Relaxed point defects in Ga2In4SbAs5 (Pmm2)

Each is one defect in a periodic cell, named by the atoms that it adds and removes. Nearby atoms may have rearranged, and its site needn't be the most stable one. Unless it was free, the lattice is the bulk crystal's, which may come from another functional.

One In vacancy (As20Ga8In15Sb4, charge +1), loosely relaxed in r2SCAN:
47
Lattice="-8.5313 0 6.0542 8.5313 0 6.0542 0 12.7827 0" pbc="T T T"
In -0.001 4.289 0.094
In 0.033 8.335 0.123
As -2.19 4.354 1.578
As -2.188 8.322 1.563
As 2.131 4.383 1.689
As 2.139 8.447 1.672
In 2.171 11.154 2.456
Sb 2.125 1.886 2.822
Ga -2.176 6.35 3.032
In -2.14 2.182 3.06
Ga 2.136 6.443 3.072
In -2.091 10.453 3.108
As -4.288 6.321 4.426
As -0.021 6.38 4.377
As 4.288 6.38 4.382
As 4.124 10.645 4.446
As 0.162 10.655 4.425
As 0.065 2.05 4.564
As 4.191 2.05 4.557
As -4.287 10.521 4.624
As -4.306 2.04 4.666
Ga -4.004 12.643 5.732
Ga 0.024 12.656 5.8
Ga 4.234 12.66 5.804
In 0.048 4.328 6.038
In 4.213 4.326 6.039
In 0.041 8.491 5.996
In 4.232 8.482 6.012
In -4.278 4.283 6.139
In -4.291 8.327 6.172
Sb 2.129 12.717 7.394
Sb -2.064 12.694 7.454
Sb 6.323 12.702 7.452
As -2.086 4.365 7.624
As -2.069 8.324 7.612
As 2.131 8.321 7.618
As 2.13 4.359 7.656
In 2.132 2.144 9.087
In -2.141 2.19 9.095
Ga -2.092 6.356 9.087
Ga 2.128 6.353 9.099
In 2.135 10.499 9.083
In -2.162 10.447 9.171
As 0.016 6.326 10.486
As 0.022 2.066 10.7
As 0.033 10.535 10.688
Ga -0.311 12.675 11.739

One In vacancy (As20Ga8In15Sb4, charge +3), relaxed in r2SCAN:
47
Lattice="-8.5313 0 6.0542 8.5313 0 6.0542 0 12.7827 0" pbc="T T T"
In -0.051 8.38 0.048
In -0.017 4.298 0.067
As 2.127 8.229 1.537
As 2.138 4.282 1.638
As -2.179 4.398 1.551
As -2.173 8.304 1.585
Sb 2.14 1.904 2.847
In -2.115 2.247 3.025
In -2.193 10.488 3.003
Ga -2.165 6.336 3.052
Ga 2.14 6.292 3.076
In 2.125 10.132 3.298
As -4.289 6.345 4.411
As -0.009 6.373 4.365
As 4.283 6.373 4.37
As 0.075 2.124 4.53
As 4.196 2.128 4.54
As -4.279 2.119 4.591
As -4.319 10.598 4.614
As -0.067 10.675 4.56
As 4.321 10.68 4.557
Ga -3.885 12.752 5.594
Ga 0.049 0.009 5.81
Ga 4.206 0.007 5.82
In 0.062 4.351 6.048
In -4.246 4.308 6.114
In 4.209 4.357 6.059
In -4.23 8.382 6.099
In 0.001 8.42 6.055
In 4.261 8.425 6.054
Sb 2.124 12.742 7.388
Sb -2.062 12.779 7.423
Sb 6.325 12.773 7.422
As -2.081 4.393 7.597
As -2.103 8.301 7.63
As 2.131 8.329 7.611
As 2.132 4.392 7.651
In -2.084 10.484 9.048
In 2.138 2.183 9.052
In -2.14 2.251 9.087
Ga -2.099 6.334 9.097
Ga 2.126 6.368 9.095
In 2.127 10.513 9.052
As 0.014 6.339 10.47
As 0.025 2.11 10.651
As 0.038 10.593 10.665
Ga -0.376 12.744 11.654

One In vacancy (As20Ga8In15Sb4, charge -1, atomic moments summing to 1.1 μB), loosely relaxed in r2SCAN:
47
Lattice="-8.5313 0 6.0542 8.5313 0 6.0542 0 12.7827 0" pbc="T T T"
In 0.004 8.464 0.046
In 0.134 4.34 0.119
As -2.137 4.391 1.537
As -2.158 8.384 1.6
As 2.133 8.386 1.603
Sb 2.131 0.465 1.714
As 2.133 4.109 1.808
Ga 2.131 6.294 2.921
In 2.134 10.691 2.907
Ga -2.159 6.363 3.022
In -2.127 2.235 3.068
In -2.174 10.578 3.099
As -4.274 6.381 4.423
As 0.005 6.363 4.357
As 4.254 6.362 4.359
As 0.098 2.029 4.487
As 4.169 2.027 4.488
As -4.267 2.142 4.644
As 0.028 10.635 4.561
As 4.238 10.637 4.562
As -4.301 10.731 4.693
Ga 0.029 12.751 5.823
Ga 4.235 12.751 5.828
Ga -8.447 0.083 6.017
Ga -4.357 0.084 6.015
In 0.024 4.26 5.999
In 4.239 4.258 5.999
In -0.001 8.424 6.049
In 4.264 8.425 6.049
In -4.269 8.462 6.098
In -4.399 4.343 6.174
Sb -2.106 0.018 7.402
Sb 6.37 0.017 7.406
Sb 2.13 12.759 7.422
As -2.129 4.395 7.594
As 2.131 4.401 7.619
As 2.132 8.371 7.636
As -2.11 8.38 7.657
In -2.139 2.234 9.12
In 2.132 2.226 9.123
Ga -2.111 6.364 9.087
Ga 2.129 6.386 9.096
In 2.132 10.546 9.153
In -2.093 10.579 9.151
As 0.006 6.381 10.481
As -0.001 2.14 10.698
As 0.033 10.732 10.746

One In vacancy (As20Ga8In15Sb4, charge -3), relaxed in r2SCAN:
47
Lattice="-8.5313 0 6.0542 8.5313 0 6.0542 0 12.7827 0" pbc="T T T"
In 0.014 8.458 0.037
In 0.119 4.301 0.104
Sb 2.134 0.42 1.606
As -2.118 4.369 1.581
As -2.15 8.376 1.596
As 2.132 8.379 1.629
As 2.133 4.074 1.769
Ga 2.133 6.251 2.929
In 2.132 10.72 2.932
Ga -2.122 6.353 3.031
In -2.124 10.596 3.074
In -2.014 2.222 3.171
As 0.288 2.093 4.423
As 3.976 2.092 4.426
As 0.014 6.336 4.408
As 4.253 6.335 4.406
As -4.266 6.368 4.419
As -4.245 2.114 4.61
As -4.27 10.7 4.642
As 0.033 10.718 4.607
As 4.229 10.718 4.609
Ga -0.024 0.126 5.847
Ga 4.285 0.125 5.852
Ga -8.398 0.037 5.994
Ga -4.403 0.036 5.985
In -0.024 4.164 6.027
In 4.289 4.165 6.028
In 0 8.457 6.026
In 4.264 8.456 6.025
In -4.28 8.457 6.091
In -4.386 4.304 6.157
Sb -2.153 0.037 7.418
Sb 2.129 0 7.413
Sb 6.413 0.038 7.422
As -2.148 4.37 7.635
As 2.132 4.403 7.615
As 2.132 8.369 7.631
As -2.117 8.375 7.65
In 2.131 2.23 9.132
Ga -2.14 6.353 9.086
Ga 2.13 6.371 9.09
In -2.145 10.597 9.129
In 2.129 10.564 9.131
In -2.255 2.221 9.223
As 0.001 6.367 10.477
As -0.025 2.111 10.665
As 0 10.703 10.699

One In vacancy (As20Ga8In15Sb4, charge +2, atomic moments summing to 0.5 μB), relaxed in r2SCAN:
47
Lattice="-8.5313 0 6.0542 8.5313 0 6.0542 0 12.7827 0" pbc="T T T"
In 0.004 4.293 0.083
In 0.002 8.361 0.084
As -2.185 4.382 1.55
As -2.183 8.311 1.563
As 2.132 8.355 1.617
As 2.132 4.308 1.676
Sb 2.132 1.844 2.843
In 2.131 10.731 2.898
In -2.117 2.231 3.034
Ga -2.18 6.345 3.036
Ga 2.13 6.373 3.07
In -2.149 10.46 3.055
As -4.292 6.332 4.425
As -0.023 6.368 4.365
As 4.282 6.368 4.367
As 0.011 10.657 4.532
As 4.253 10.656 4.53
As -4.286 2.097 4.609
As 0.071 2.071 4.551
As 4.193 2.07 4.551
As -4.309 10.569 4.62
Ga -3.908 12.719 5.62
Ga 0.016 12.724 5.829
Ga 4.245 12.723 5.826
In 0.06 4.332 6.036
In 4.205 4.331 6.037
In 0.031 8.435 6.023
In 4.234 8.435 6.023
In -4.271 4.295 6.137
In -4.269 8.36 6.139
Sb 2.132 12.728 7.384
Sb -2.081 12.739 7.452
Sb 6.343 12.737 7.451
As -2.081 4.383 7.605
As 2.132 4.377 7.649
As -2.084 8.31 7.617
As 2.132 8.318 7.617
In -2.149 2.232 9.09
In 2.133 2.162 9.059
Ga -2.093 6.345 9.092
Ga 2.128 6.359 9.1
In -2.117 10.46 9.11
In 2.133 10.508 9.059
As 0.019 6.332 10.481
As 0.021 2.095 10.664
As 0.044 10.57 10.674
Ga -0.356 12.718 11.679

One In vacancy (As20Ga8In15Sb4, charge -2, atomic moments summing to 0.5 μB), loosely relaxed in r2SCAN:
47
Lattice="-8.5313 0 6.0542 8.5313 0 6.0542 0 12.7827 0" pbc="T T T"
In -0.003 8.467 0.037
In 0.1 4.331 0.114
As -2.159 4.356 1.553
As -2.164 8.382 1.606
As 2.132 8.379 1.602
Sb 2.132 0.469 1.679
As 2.132 4.1 1.764
Ga 2.133 6.276 2.938
In 2.131 10.687 2.942
Ga -2.156 6.344 3.012
In -2.163 10.594 3.092
In -2.05 2.23 3.163
As 0.275 2.023 4.382
As 3.986 2.024 4.38
As -0.003 6.344 4.374
As 4.265 6.344 4.378
As -4.278 6.378 4.425
As -4.26 2.14 4.629
As 0.015 10.667 4.586
As 4.249 10.666 4.585
As -4.299 10.748 4.703
Ga 0.009 0.046 5.819
Ga 4.258 0.047 5.814
Ga -8.476 0.103 6.036
Ga -4.318 0.104 6.041
In 0.017 4.182 5.975
In 4.245 4.181 5.976
In 0.001 8.43 6.041
In 4.26 8.431 6.042
In -4.264 8.466 6.092
In -4.369 4.331 6.167
Sb -2.079 0.045 7.439
Sb 6.346 0.043 7.435
Sb 2.135 12.768 7.412
As -2.11 4.356 7.607
As 2.131 4.388 7.606
As 2.131 8.377 7.644
As -2.104 8.378 7.663
In 2.132 2.218 9.119
Ga -2.114 6.34 9.071
Ga 2.13 6.374 9.083
In -2.105 10.592 9.145
In -2.218 2.231 9.218
In 2.133 10.569 9.152
As 0.008 6.378 10.48
As -0.007 2.141 10.682
As 0.032 10.747 10.755

One Ga vacancy (As20Ga7In16Sb4, charge +1), loosely relaxed in r2SCAN:
47
Lattice="-8.5313 0 6.0542 8.5313 0 6.0542 0 12.7827 0" pbc="T T T"
In -0.005 4.333 0.045
In -0.005 8.446 0.045
As -2.099 4.367 1.669
As 2.09 4.368 1.668
As -2.1 8.41 1.667
As 2.091 8.41 1.667
Ga -2.148 6.389 3.073
Ga 2.138 6.39 3.073
In -2.052 2.173 3.188
In 2.042 2.176 3.189
In -2.05 10.6 3.19
In 2.04 10.6 3.189
As -4.299 6.39 4.443
As -0.005 6.388 4.408
As 4.29 6.389 4.443
As -4.327 10.69 4.549
As 4.316 10.689 4.549
As -4.327 2.089 4.55
As 4.317 2.09 4.551
As -0.004 1.828 5.027
As -0.004 10.944 5.022
Ga -4.254 12.781 5.836
Ga 4.24 12.781 5.835
In -0.005 4.304 6.045
In -0.004 8.472 6.043
In -4.332 4.293 6.102
In 4.323 4.293 6.103
In -4.332 8.487 6.102
In 4.322 8.486 6.102
Sb -1.878 -0.001 7.124
Sb 1.863 0 7.122
Sb -6.407 12.779 7.469
Sb 6.395 12.777 7.467
As -2.151 4.445 7.599
As 2.14 4.445 7.599
As -2.15 8.336 7.598
As 2.14 8.335 7.598
In -2.062 2.222 8.99
In 2.051 2.222 8.99
In -2.06 10.557 8.991
In 2.05 10.558 8.99
Ga -2.149 6.391 9.113
Ga 2.141 6.39 9.114
As -0.005 6.39 10.464
As -0.005 2.118 10.642
As -0.004 10.663 10.643
Ga -0.005 -0.001 11.915

One Ga vacancy (As20Ga7In16Sb4, charge +3), loosely relaxed in r2SCAN:
47
Lattice="-8.5313 0 6.0542 8.5313 0 6.0542 0 12.7827 0" pbc="T T T"
In 0.029 4.356 0.06
In 0.027 8.421 0.06
As -2.078 4.422 1.637
As 2.156 4.427 1.61
As -2.078 8.358 1.639
As 2.152 8.351 1.612
In -2.115 2.24 3.065
In 2.143 2.255 3.058
Ga -2.104 6.39 3.098
Ga 2.152 6.388 3.079
In -2.122 10.542 3.066
In 2.14 10.525 3.053
As -4.246 6.392 4.419
As 0.028 6.39 4.438
As 4.286 6.387 4.439
As -4.198 2.11 4.648
As 0.027 2.129 4.638
As 4.251 2.148 4.637
As 0.026 10.643 4.63
As 4.245 10.624 4.638
As -4.207 10.674 4.644
Ga 4.668 12.776 5.617
Ga -4.245 0.001 5.887
In -0.005 4.349 6.124
In -4.238 4.366 6.127
In 4.35 4.351 6.131
In -4.244 8.419 6.128
In -0.01 8.429 6.122
In 4.348 8.418 6.134
Sb 0.387 12.772 6.16
Sb -6.33 0.001 7.468
Sb 6.479 -0.001 7.472
Sb -2.117 12.781 7.456
As 2.167 4.431 7.614
As 2.163 8.349 7.612
As -2.118 4.436 7.681
As -2.123 8.343 7.682
In -2.129 2.253 9.118
Ga 2.156 6.392 9.12
In -2.135 10.525 9.122
Ga -2.117 6.389 9.157
In 2.146 2.591 9.42
In 2.137 10.188 9.417
As 0.028 6.389 10.471
As -0.033 2.093 10.704
As -0.038 10.686 10.707
Ga 0.101 12.781 11.982

One Ga vacancy (As20Ga7In16Sb4, charge -1, atomic moments summing to 1 μB), relaxed in r2SCAN:
47
Lattice="-8.5313 0 6.0542 8.5313 0 6.0542 0 12.7827 0" pbc="T T T"
In -0.005 4.316 0.032
In -0.005 8.462 0.031
As -2.125 4.379 1.623
As 2.116 4.378 1.622
As -2.126 8.399 1.622
As 2.116 8.4 1.621
Ga -2.134 6.389 3.041
Ga 2.119 6.389 3.039
In -2.013 2.21 3.174
In 2.004 2.21 3.174
In -2.014 10.567 3.174
In 2.005 10.567 3.175
As -4.281 6.389 4.422
As -0.007 6.389 4.404
As 4.267 6.389 4.421
As -4.276 2.084 4.572
As 4.266 2.085 4.572
As -4.276 10.695 4.572
As 4.267 10.694 4.573
As -0.005 1.882 4.876
As -0.004 10.896 4.875
Ga -4.236 12.781 5.904
Ga 4.229 12.781 5.904
In -0.005 4.265 5.986
In -0.005 8.513 5.985
In -4.287 4.292 6.087
In 4.278 4.293 6.087
In -4.288 8.486 6.086
In 4.278 8.486 6.087
Sb -1.961 12.78 7.284
Sb 1.952 12.781 7.282
Sb -6.389 12.78 7.474
Sb 6.382 12.78 7.475
As -2.119 4.414 7.613
As 2.11 4.414 7.613
As -2.119 8.365 7.612
As 2.109 8.365 7.612
In -2.12 2.198 9.056
In 2.11 2.198 9.056
Ga -2.152 6.39 9.077
Ga 2.138 6.39 9.078
In -2.12 10.58 9.056
In 2.109 10.58 9.056
As -0.007 6.389 10.453
As -0.005 2.1 10.649
As -0.005 10.679 10.65
Ga -0.003 12.781 11.967

One Ga vacancy (As20Ga7In16Sb4, charge -3), relaxed in r2SCAN:
47
Lattice="-8.5313 0 6.0542 8.5313 0 6.0542 0 12.7827 0" pbc="T T T"
In -0.005 4.306 0.015
In -0.005 8.472 0.015
As -2.139 4.388 1.593
As 2.128 4.388 1.593
As -2.138 8.391 1.593
As 2.128 8.391 1.592
Ga -2.121 6.39 3.029
Ga 2.113 6.39 3.029
In -2.025 2.217 3.141
In 2.015 2.217 3.141
In -2.025 10.562 3.141
In 2.016 10.561 3.141
As -4.267 6.389 4.413
As -0.004 6.389 4.424
As 4.257 6.389 4.414
As -4.252 2.073 4.613
As 4.242 2.072 4.614
As -4.252 10.706 4.614
As 4.243 10.707 4.614
As -0.005 1.891 4.787
As -0.004 10.888 4.788
In -0.005 4.23 6.008
In -0.005 8.548 6.008
Ga -4.143 12.781 6.016
Ga 4.131 12.781 6.018
In -4.254 4.287 6.08
In 4.243 4.286 6.081
In -4.254 8.491 6.08
In 4.244 8.492 6.08
Sb -1.787 12.78 7.229
Sb 1.775 12.78 7.229
Sb 6.364 -0.001 7.446
Sb -6.373 12.78 7.447
As -2.121 4.362 7.656
As 2.11 4.362 7.657
As -2.121 8.416 7.656
As 2.111 8.415 7.656
In -2.167 2.074 9.077
In 2.158 2.073 9.076
Ga -2.147 6.389 9.054
Ga 2.136 6.389 9.054
In -2.167 10.704 9.077
In 2.158 10.704 9.077
As -0.006 6.389 10.448
As -0.005 2.096 10.653
As -0.004 10.682 10.653
Ga -0.004 12.78 11.979

One Ga vacancy (As20Ga7In16Sb4, charge +2, atomic moments summing to 0.5 μB), relaxed in r2SCAN:
47
Lattice="-8.5313 0 6.0542 8.5313 0 6.0542 0 12.7827 0" pbc="T T T"
In 0.027 4.342 0.047
In 0.028 8.436 0.047
As -2.074 4.386 1.639
As 2.166 4.429 1.592
As -2.074 8.392 1.639
As 2.166 8.35 1.592
In -2.073 2.167 3.066
In 2.208 2.273 3.068
Ga -2.077 6.389 3.055
Ga 2.177 6.39 3.071
In 2.208 10.505 3.068
In -2.073 10.611 3.067
As -4.221 6.389 4.404
As 0.04 6.389 4.429
As 4.311 6.389 4.437
As -4.186 2.097 4.636
As 0.078 2.12 4.639
As -4.187 10.682 4.636
As 0.078 10.658 4.639
As 4.271 2.089 4.666
As 4.271 10.689 4.666
Ga -4.303 12.78 5.9
Ga 4.076 12.781 5.992
In 0.004 4.343 6.12
In 4.359 4.317 6.091
In -4.222 4.358 6.109
In -4.222 8.421 6.108
In 0.004 8.435 6.12
In 4.36 8.461 6.09
Sb 0.494 12.78 6.198
Sb -2.136 12.781 7.421
Sb 6.364 12.779 7.392
Sb -6.377 12.78 7.489
As 2.185 4.439 7.604
As 2.185 8.34 7.602
As -2.11 4.403 7.681
As -2.11 8.376 7.681
In -2.149 2.21 9.138
Ga -2.109 6.389 9.119
Ga 2.167 6.39 9.125
In -2.149 10.569 9.138
In 2.17 2.567 9.382
In 2.169 10.21 9.382
As 0.031 6.389 10.464
As -0.014 2.081 10.68
As -0.014 10.698 10.681
Ga 0.045 12.781 11.993

One Ga vacancy (As20Ga7In16Sb4, charge -2, atomic moments summing to 0.5 μB), loosely relaxed in r2SCAN:
47
Lattice="-8.5313 0 6.0542 8.5313 0 6.0542 0 12.7827 0" pbc="T T T"
In -0.006 4.332 0.03
In -0.006 8.446 0.03
As -2.135 4.394 1.601
As 2.123 4.393 1.6
As -2.135 8.384 1.601
As 2.123 8.384 1.601
Ga -2.125 6.389 3.043
Ga 2.111 6.389 3.042
In -2.011 2.214 3.122
In 2.002 2.213 3.123
In -2.011 10.566 3.122
In 2.003 10.566 3.123
As -4.273 6.389 4.419
As -0.006 6.389 4.43
As 4.26 6.389 4.417
As -4.24 2.087 4.591
As 4.231 2.087 4.59
As -4.24 10.692 4.591
As 4.231 10.691 4.591
As -0.005 1.835 4.797
As -0.005 10.944 4.798
Ga -4.113 12.781 5.936
Ga 4.106 12.781 5.936
In -0.005 4.212 5.987
In -0.006 8.566 5.987
In -4.266 4.291 6.089
In 4.254 4.291 6.089
In -4.266 8.488 6.09
In 4.254 8.486 6.089
Sb -1.764 12.78 7.3
Sb 1.757 12.78 7.298
Sb -6.336 -0.001 7.434
Sb 6.329 12.781 7.433
As -2.117 4.379 7.64
As 2.107 4.38 7.64
As -2.118 8.399 7.64
As 2.107 8.399 7.64
In -2.134 2.136 9.097
In 2.127 2.135 9.096
Ga -2.149 6.389 9.064
Ga 2.136 6.389 9.066
In -2.135 10.642 9.098
In 2.127 10.643 9.097
As -0.007 6.389 10.442
As -0.004 2.114 10.685
As -0.004 10.664 10.686
Ga -0.003 12.781 11.982

One Sb vacancy (As20Ga8In16Sb3, charge +1), relaxed in r2SCAN:
47
Lattice="-8.5313 0 6.0542 8.5313 0 6.0542 0 12.7827 0" pbc="T T T"
In 0.052 4.351 0.129
In 0.057 8.431 0.134
As -2.18 4.422 1.57
As -2.181 8.361 1.568
As 2.132 4.209 1.734
As 2.133 8.583 1.74
In 2.133 11.223 2.948
In 2.132 1.609 2.959
Ga -2.184 6.393 3.05
Ga 2.135 6.396 3.021
In -2.132 2.284 3.091
In -2.129 10.495 3.096
As -0.012 6.391 4.372
As 4.28 6.391 4.374
As -4.294 6.391 4.463
As 0.021 2.067 4.572
As 4.242 2.067 4.572
As -4.309 2.15 4.642
As -4.309 10.629 4.641
As 0.03 10.715 4.567
As 4.235 10.718 4.57
Ga -3.929 12.781 5.662
Ga 4.311 -0.001 5.886
Ga -0.049 12.779 5.882
In 0.046 4.314 6.025
In 4.22 4.313 6.026
In 0.048 8.469 6.024
In 4.218 8.47 6.024
In -4.318 4.35 6.185
In -4.322 8.431 6.189
Sb 2.13 0 7.379
Sb -2.119 12.78 7.513
Sb 6.385 12.779 7.513
As -2.086 4.421 7.624
As 2.132 4.417 7.647
As -2.085 8.362 7.622
As 2.133 8.364 7.647
In 2.132 2.204 9.072
In -2.136 2.284 9.146
Ga -2.082 6.393 9.103
Ga 2.134 6.391 9.12
In 2.133 10.577 9.07
In -2.139 10.496 9.151
As 0.03 6.392 10.514
As 0.041 2.152 10.695
As 0.042 10.628 10.695
Ga -0.341 12.781 11.712

One Sb vacancy (As20Ga8In16Sb3, charge +3), relaxed in r2SCAN:
47
Lattice="-8.5313 0 6.0542 8.5313 0 6.0542 0 12.7827 0" pbc="T T T"
In -0.045 4.355 0.048
In -0.045 8.429 0.048
As 2.133 4.425 1.537
As 2.132 8.359 1.536
As -2.156 4.45 1.588
As -2.157 8.335 1.589
In -2.158 2.285 3.031
Ga 2.13 6.392 3.03
In -2.159 10.5 3.03
Ga -2.149 6.392 3.074
In 2.134 2.597 3.354
In 2.133 10.186 3.354
As -4.278 6.393 4.412
As 0.002 6.392 4.381
As 4.259 6.392 4.383
As -0.061 2.099 4.618
As 4.327 2.099 4.619
As -4.301 2.151 4.611
As -4.302 10.634 4.611
As -0.061 10.684 4.618
As 4.326 10.685 4.619
Ga -3.894 0.001 5.6
Ga 0.023 0.001 5.894
Ga 4.238 0.001 5.894
In -4.22 4.357 6.103
In 0.009 4.36 6.084
In 4.257 4.361 6.087
In -4.22 8.428 6.104
In 0.009 8.423 6.085
In 4.257 8.423 6.086
Sb 2.131 0.001 7.42
Sb -2.109 0.001 7.465
Sb 6.371 0.002 7.466
As 2.132 4.424 7.639
As -2.108 4.45 7.644
As -2.108 8.333 7.645
As 2.132 8.36 7.639
In 2.134 2.236 9.067
In -2.107 2.284 9.085
Ga -2.12 6.391 9.132
Ga 2.13 6.392 9.099
In -2.107 10.5 9.085
In 2.133 10.549 9.067
As 0.01 6.392 10.467
As 0.037 2.149 10.665
As 0.037 10.635 10.665
Ga -0.372 0.001 11.658

One Sb vacancy (As20Ga8In16Sb3, charge -1), relaxed in r2SCAN:
47
Lattice="-8.5313 0 6.0542 8.5313 0 6.0542 0 12.7827 0" pbc="T T T"
In 0.069 4.257 0.067
In -0.04 8.376 0.068
Ga 0.162 12.398 0.275
As -2.137 4.391 1.58
As 2.189 4.362 1.628
As 2.078 8.423 1.629
As -2.241 8.488 1.605
In 1.73 11.02 2.447
In 2.532 1.767 2.452
Ga -2.175 6.431 2.982
Ga 2.131 6.392 3.037
In -2.063 2.184 3.077
In -2.316 10.636 3.274
As 0.271 2.007 4.322
As 3.994 10.777 4.321
As -0.021 6.395 4.385
As 4.284 6.391 4.383
As -4.265 6.456 4.418
As 4.273 2.085 4.54
As -0.007 10.703 4.539
As -4.214 2.188 4.653
As -4.444 10.929 4.926
Ga 0.04 0.036 5.793
Ga 4.229 12.748 5.787
In 0.066 4.218 5.946
In 4.201 8.568 5.946
In 4.249 4.302 6.054
In -4.224 4.407 6.12
In -4.334 8.524 6.119
In 0.019 8.488 6.052
Ga -4.438 0.387 6.336
Sb 2.136 0 7.427
Sb -2.041 0.07 7.451
Sb 6.302 12.713 7.452
As -2.128 8.396 7.631
As -2.024 4.294 7.657
As 2.121 4.364 7.655
As 2.145 8.42 7.655
Ga -2.094 6.354 9.031
Ga 2.128 6.391 9.081
In -2.204 10.598 9.132
In 2.141 2.191 9.203
In 2.126 10.592 9.203
In -1.95 2.146 9.328
As -0.007 6.327 10.473
As -0.052 10.592 10.706
As 0.178 1.853 10.979

One Sb vacancy (As20Ga8In16Sb3, charge -3), relaxed in r2SCAN:
47
Lattice="-8.5313 0 6.0542 8.5313 0 6.0542 0 12.7827 0" pbc="T T T"
In 0.018 4.311 0.038
In 0.019 8.474 0.039
Ga 0.307 0.004 0.538
As -2.178 4.332 1.591
As 2.132 4.372 1.618
As 2.132 8.411 1.618
As -2.178 8.452 1.591
In 2.135 1.712 2.272
In 2.133 11.071 2.273
Ga -2.158 6.392 2.966
Ga 2.13 6.391 3.015
In -2.202 2.151 3.189
In -2.202 10.634 3.189
As 0.163 2.046 4.395
As 4.103 2.047 4.396
As -4.254 6.393 4.403
As -0.012 6.391 4.396
As 4.274 6.391 4.392
As 0.163 10.738 4.396
As 4.104 10.736 4.397
As -4.313 1.97 4.823
As -4.313 10.815 4.823
Ga 0.044 0 5.784
Ga 4.223 0 5.781
In 0.026 4.22 5.992
In 4.238 4.222 5.992
In 0.026 8.563 5.992
In 4.239 8.561 5.992
In -4.286 4.312 6.093
In -4.285 8.473 6.094
Ga -4.574 0.001 6.59
Sb -2.022 0.001 7.432
Sb 2.134 0.001 7.434
Sb 6.286 0.001 7.433
As -2.089 4.331 7.646
As -2.088 8.453 7.646
As 2.132 4.344 7.653
As 2.133 8.44 7.653
Ga -2.107 6.392 9.019
Ga 2.133 6.392 9.059
In -2.065 2.15 9.244
In 2.132 2.18 9.244
In -2.064 10.635 9.244
In 2.131 10.604 9.245
As -0.012 6.392 10.456
As 0.045 1.968 10.879
As 0.045 10.816 10.879

One Sb vacancy (As20Ga8In16Sb3, charge +2, atomic moments summing to 0.4 μB), loosely relaxed in r2SCAN:
47
Lattice="-8.5313 0 6.0542 8.5313 0 6.0542 0 12.7827 0" pbc="T T T"
In 0.002 4.38 0.075
In -0.028 8.434 0.052
As 2.13 4.348 1.601
As -2.166 4.431 1.575
As 2.13 8.34 1.569
As -2.154 8.355 1.595
In 2.129 2.031 2.938
Ga 2.128 6.339 3.049
In -2.154 10.521 3.047
In -2.109 2.305 3.1
Ga -2.141 6.384 3.057
In 2.132 10.243 3.34
As -4.27 6.401 4.407
As 0 6.399 4.394
As 4.261 6.399 4.392
As 0.038 2.112 4.584
As 4.227 2.119 4.576
As -4.298 2.168 4.623
As -4.302 10.66 4.632
As -0.063 10.719 4.64
As 4.325 10.718 4.64
Ga -3.912 0.03 5.638
Ga -0.002 0.056 5.902
Ga 4.271 0.064 5.889
In 0.032 4.332 6.058
In 4.233 4.335 6.058
In -4.272 4.377 6.13
In -4.243 8.436 6.107
In 0.008 8.445 6.081
In 4.255 8.443 6.08
Sb 2.138 0.009 7.415
Sb -2.112 0.033 7.499
Sb 6.381 0.036 7.492
As -2.102 4.435 7.628
As 2.132 4.429 7.644
As -2.115 8.356 7.648
As 2.132 8.381 7.644
In 2.134 2.239 9.08
Ga -2.128 6.386 9.108
Ga 2.134 6.4 9.098
In -2.112 10.518 9.106
In 2.134 10.57 9.084
In -2.153 2.309 9.152
As 0.003 6.401 10.46
As 0.034 2.171 10.677
As 0.038 10.659 10.686
Ga -0.348 0.031 11.689

One Sb vacancy (As20Ga8In16Sb3, charge -2, atomic moments summing to 0.6 μB), relaxed in r2SCAN:
47
Lattice="-8.5313 0 6.0542 8.5313 0 6.0542 0 12.7827 0" pbc="T T T"
In 0.049 4.289 0.059
In -0.011 8.423 0.054
Ga 0.235 12.571 0.387
As -2.156 4.364 1.584
As 2.164 4.369 1.628
As 2.102 8.418 1.629
As -2.208 8.465 1.599
In 2.323 1.734 2.364
In 1.94 11.057 2.358
Ga -2.166 6.41 2.979
Ga 2.131 6.393 3.027
In -2.126 2.172 3.128
In -2.259 10.628 3.235
As 0.212 2.025 4.366
As -4.259 6.426 4.413
As -0.015 6.391 4.392
As 4.279 6.393 4.389
As 4.052 10.759 4.364
As 4.187 2.069 4.465
As 0.08 10.717 4.465
As -4.259 2.082 4.732
As -4.381 10.864 4.876
Ga 0.04 0.011 5.79
Ga 4.227 12.773 5.787
In 0.045 4.221 5.971
In 4.246 4.262 6.022
In 0.022 8.524 6.022
In 4.222 8.563 5.971
In -4.254 4.36 6.107
In -4.315 8.495 6.115
Ga -4.513 0.212 6.444
Sb -2.037 0.038 7.443
Sb 2.134 0 7.433
Sb 6.296 12.746 7.446
As -2.109 8.42 7.637
As -2.057 4.315 7.652
As 2.128 4.357 7.653
As 2.138 8.426 7.653
Ga -2.101 6.372 9.029
Ga 2.132 6.392 9.073
In 2.137 2.191 9.22
In -2.141 10.612 9.181
In 2.13 10.593 9.22
In -2.006 2.153 9.289
As -0.01 6.359 10.466
As -0.008 10.701 10.785
As 0.116 1.92 10.929

One Sb vacancy (As20Ga8In16Sb3, charge -4, atomic moments summing to 0.6 μB), relaxed in r2SCAN:
47
Lattice="-8.5313 0 6.0542 8.5313 0 6.0542 0 12.7827 0" pbc="T T T"
In 0.045 4.293 0.036
In 0.045 8.491 0.036
Ga 0.491 0.001 0.423
As -2.149 4.35 1.594
As -2.15 8.434 1.594
As 2.132 4.295 1.66
As 2.132 8.489 1.659
In 2.135 1.596 2.407
In 2.134 11.187 2.408
Ga -2.148 6.392 2.991
Ga 2.131 6.392 2.964
In -2.179 2.147 3.157
In -2.179 10.637 3.157
As -4.266 6.392 4.413
As -0.002 6.392 4.397
As 4.265 6.392 4.397
As 0.132 2.052 4.46
As 4.134 2.052 4.461
As 0.132 10.732 4.46
As 4.134 10.733 4.462
As -4.303 1.996 4.752
As -4.304 10.788 4.752
Ga -0.016 0.001 5.848
Ga 4.279 0.001 5.851
In 0 4.231 6.008
In 4.265 4.231 6.009
In 0 8.553 6.009
In 4.265 8.553 6.009
In -4.311 4.294 6.09
In -4.311 8.491 6.091
Ga -4.759 0.001 6.469
Sb -2.16 0.001 7.396
Sb 2.131 0.001 7.431
Sb 6.423 0.001 7.397
As -2.117 4.35 7.649
As 2.132 4.373 7.63
As -2.117 8.434 7.649
As 2.132 8.411 7.63
Ga -2.121 6.392 9.044
Ga 2.132 6.392 9.064
In -2.086 2.146 9.213
In 2.132 2.208 9.202
In -2.086 10.638 9.213
In 2.132 10.576 9.202
As -0.002 6.392 10.467
As 0.038 1.993 10.81
As 0.038 10.791 10.809
